Relaxed crystal structures

InGaN2 (P-4), relaxed in r2SCAN:
{"group": "P-4", "cell": {"a": 4.748, "c": 28.425}, "sites": [["In", "2g", 0, 0.5, 0.0007], ["In", "2e", 0, 0, 0.0939], ["In", "2f", 0.5, 0.5, 0.0929], ["Ga", "2g", 0, 0.5, 0.1813], ["In", "2g", 0, 0.5, 0.8181], ["Ga", "2e", 0, 0, 0.2646], ["In", "2f", 0.5, 0.5, 0.2645], ["In", "2g", 0, 0.5, 0.347], ["Ga", "2g", 0, 0.5, 0.6522], ["Ga", "2e", 0, 0, 0.4257], ["Ga", "2f", 0.5, 0.5, 0.4263], ["Ga", "2g", 0, 0.5, 0.5007], ["N", "4h", 0.2518, 0.246, 0.0467], ["N", "4h", 0.236, 0.7306, 0.1402], ["N", "4h", 0.2143, 0.252, 0.2231], ["N", "4h", 0.2524, 0.7859, 0.306], ["N", "4h", 0.2674, 0.2369, 0.3891], ["N", "4h", 0.2464, 0.7473, 0.463]]}

InGaN2 (P-421m), relaxed in r2SCAN:
{"group": "P-42_1m", "cell": {"a": 4.745, "c": 37.948}, "sites": [["In", "2a", 0, 0, 0], ["In", "2c", 0, 0.5, 0.0703], ["In", "2c", 0, 0.5, 0.9303], ["In", "4d", 0, 0, 0.14], ["Ga", "2c", 0, 0.5, 0.2059], ["In", "2c", 0, 0.5, 0.7936], ["Ga", "4d", 0, 0, 0.2649], ["In", "2c", 0, 0.5, 0.3236], ["Ga", "2c", 0, 0.5, 0.6763], ["Ga", "4d", 0, 0, 0.3824], ["Ga", "2c", 0, 0.5, 0.4412], ["In", "2c", 0, 0.5, 0.5588], ["Ga", "2b", 0, 0, 0.5], ["N", "4e", 0.2489, 0.7489, 0.035], ["N", "4e", 0.2479, 0.7479, 0.895], ["N", "4e", 0.2333, 0.7333, 0.1751], ["N", "4e", 0.2682, 0.7682, 0.7627], ["N", "4e", 0.2679, 0.7679, 0.2925], ["N", "4e", 0.2324, 0.7324, 0.6451], ["N", "4e", 0.2323, 0.7323, 0.41], ["N", "4e", 0.2677, 0.7677, 0.5276]]}

InGaAs2 (R3m), relaxed in r2SCAN:
{"group": "R3m", "cell": {"a": 4.164, "c": 20.462}, "sites": [["Ga", "3a", 0, 0, 0], ["As", "3a", 0, 0, 0.1196], ["In", "3a", 0, 0, 0.5004], ["As", "3a", 0, 0, 0.6295]]}

InGaN2 (C222), relaxed in r2SCAN:
{"group": "C222", "cell": {"a": 4.745, "b": 61.658, "c": 4.745}, "sites": [["Ga", "2a", 0, 0, 0], ["In", "2c", 0.5, 0, 0.5], ["Ga", "4h", 0, 0.0362, 0.5], ["Ga", "4g", 0, 0.5362, 0], ["In", "4g", 0, 0.0724, 0], ["Ga", "4h", 0, 0.5723, 0.5], ["Ga", "4h", 0, 0.1085, 0.5], ["Ga", "4g", 0, 0.6085, 0], ["Ga", "4g", 0, 0.1448, 0], ["In", "4h", 0, 0.6445, 0.5], ["In", "4h", 0, 0.1854, 0.5], ["In", "4g", 0, 0.6854, 0], ["In", "4g", 0, 0.2283, 0], ["In", "4h", 0, 0.7286, 0.5], ["N", "8l", 0.2323, 0.0192, 0.2323], ["N", "8l", 0.2676, 0.0531, 0.7323], ["N", "8l", 0.2678, 0.0915, 0.2678], ["N", "8l", 0.2317, 0.1255, 0.7682], ["N", "8l", 0.2334, 0.1638, 0.2333], ["N", "8l", 0.2519, 0.2069, 0.7479], ["N", "4k", 0.25, 0.25, 0.2481]]}

InGaN2 (C2), relaxed in r2SCAN:
{"group": "C2", "cell": {"a": 4.744, "b": 61.709, "c": 4.743, "beta": 90.01}, "sites": [["In", "2a", 0, 0, 0], ["In", "2b", 0, 0.5, 0.5], ["In", "2b", 0, 0.0431, 0.5], ["In", "2a", 0, 0.543, 0], ["In", "2a", 0, 0.0863, 0], ["In", "2b", 0, 0.5859, 0.5], ["In", "2b", 0, 0.1294, 0.5], ["In", "2a", 0, 0.6289, 0], ["Ga", "2a", 0, 0.1697, 0], ["In", "2b", 0, 0.67, 0.5], ["Ga", "2b", 0, 0.2079, 0.5], ["In", "2a", 0, 0.7083, 0], ["In", "2a", 0, 0.2463, 0], ["Ga", "2b", 0, 0.7463, 0.5], ["In", "2b", 0, 0.2843, 0.5], ["Ga", "2a", 0, 0.7847, 0], ["Ga", "2a", 0, 0.3229, 0], ["In", "2b", 0, 0.8225, 0.5], ["Ga", "2b", 0, 0.3591, 0.5], ["Ga", "2a", 0, 0.8588, 0], ["Ga", "2a", 0, 0.3929, 0], ["Ga", "2b", 0, 0.8933, 0.5], ["Ga", "2b", 0, 0.4272, 0.5], ["Ga", "2a", 0, 0.9272, 0], ["Ga", "2a", 0, 0.4614, 0], ["Ga", "2b", 0, 0.9614, 0.5], ["N", "4c", 0.25, 0.0215, 0.2502], ["N", "4c", 0.2492, 0.0646, 0.7511], ["N", "4c", 0.2508, 0.1076, 0.2532], ["N", "4c", 0.2359, 0.1507, 0.7693], ["N", "4c", 0.2153, 0.189, 0.2473], ["N", "4c", 0.2492, 0.2272, 0.7127], ["N", "4c", 0.2874, 0.2654, 0.2492], ["N", "4c", 0.2468, 0.3036, 0.785], ["N", "4c", 0.2328, 0.3419, 0.2369], ["N", "4c", 0.2531, 0.376, 0.7481], ["N", "4c", 0.2491, 0.4102, 0.2495], ["N", "4c", 0.2502, 0.4443, 0.7498], ["N", "4c", 0.25, 0.4783, 0.2499]]}

TlInP2 (R3m), relaxed in r2SCAN:
{"group": "R3m", "cell": {"a": 4.225, "c": 20.692}, "sites": [["Tl", "3a", 0, 0, 0], ["P", "3a", 0, 0, 0.1265], ["In", "3a", 0, 0, 0.4994], ["P", "3a", 0, 0, 0.6231]]}
